Relaxed surfaces of SiHAs (R3m)

Miller indices refer to the conventional cell with roughly a = 3.7 Å, c = 14.0 Å. A slab's termination, or an adsorbate's site, needn't be the most stable one. Unless it was free, the lattice is the bulk crystal's, which may come from another functional.

A (0001) slab (3 As, 3 H and 3 Si atoms), relaxed in r2SCAN+rVV10 with the first 3 atoms held:
9
Lattice="3.6623 0 0 -1.8312 3.1717 0 0 0 26.4467" pbc="T T F"
As 0 2.114 11.953
Si 0 0 13.006
H 0 0 14.493
As 0 0 6.935
Si 1.831 1.057 7.982
H 1.831 1.057 9.472
As 1.831 1.057 16.98
Si 0 2.114 18.029
H 0 2.114 19.522

A (11-26) slab (10 As, 10 H and 10 Si atoms), relaxed in r2SCAN+rVV10 with the first 10 atoms held:
30
Lattice="6.3434 0 0 2.1145 6.2086 0 0 0 28.6861" pbc="T T F"
Si 7.401 4.865 11.997
As 6.343 2.934 12.855
H 7.401 6.066 12.874
Si 4.229 3.784 13.475
As 3.172 1.854 14.333
H 4.229 4.985 14.353
Si 1.057 2.704 14.954
As 6.343 0.774 15.812
H 7.401 3.905 15.831
Si 4.229 1.624 16.433
H 1.407 2.785 6.933
As 4.373 2.395 7.687
Si 2.241 1.901 7.793
As 1.01 0.047 8.444
Si 5.293 0.953 9.282
As 6.383 5.091 9.856
H 5.581 1.729 10.519
Si 4.243 5.868 10.494
H 2.13 0.845 11.392
As 3.157 3.967 11.382
H 4.256 2.858 17.27
As 5.314 5.997 17.52
Si 1.07 0.745 17.916
H 1.091 2.062 18.618
As 2.066 5.277 19.162
Si 4.264 0.299 19.579
H 4.63 1.747 19.638
Si 3.31 5.584 21.097
As 5.409 5.911 21.625
H 2.486 5.253 22.292

A (1 0 -1 10) slab (10 As, 10 H and 10 Si atoms), relaxed in r2SCAN+rVV10 with the first 12 atoms held:
30
Lattice="3.6623 0 0 0 11.7007 0 0 0 28.8586" pbc="T T F"
H 0 0.404 12.376
As 1.831 6.24 12.406
Si 1.831 8.602 12.361
H 1.831 3.27 13.735
Si 0 11.468 13.72
As 0 9.106 13.765
As 1.831 0.271 15.124
Si 1.831 2.633 15.079
H 0 6.136 15.094
Si 0 5.499 16.438
As 0 3.137 16.483
H 1.831 9.002 16.453
H 0 2.504 7.074
Si 0 1.095 7.609
H 1.831 3.918 8.388
As 1.831 0.706 9.022
Si 1.831 3.02 9.579
H 0 6.312 9.658
Si 0 5.703 11.021
H 1.831 9.24 11.012
As 0 3.342 11.059
As 1.831 5.991 17.847
Si 1.831 8.361 17.804
H 0 0.156 17.95
H 1.831 2.514 18.658
As 0 8.81 19.231
Si 0 11.176 19.276
Si 1.831 2.332 20.13
As 1.831 11.68 20.699
As 0 2.881 21.433
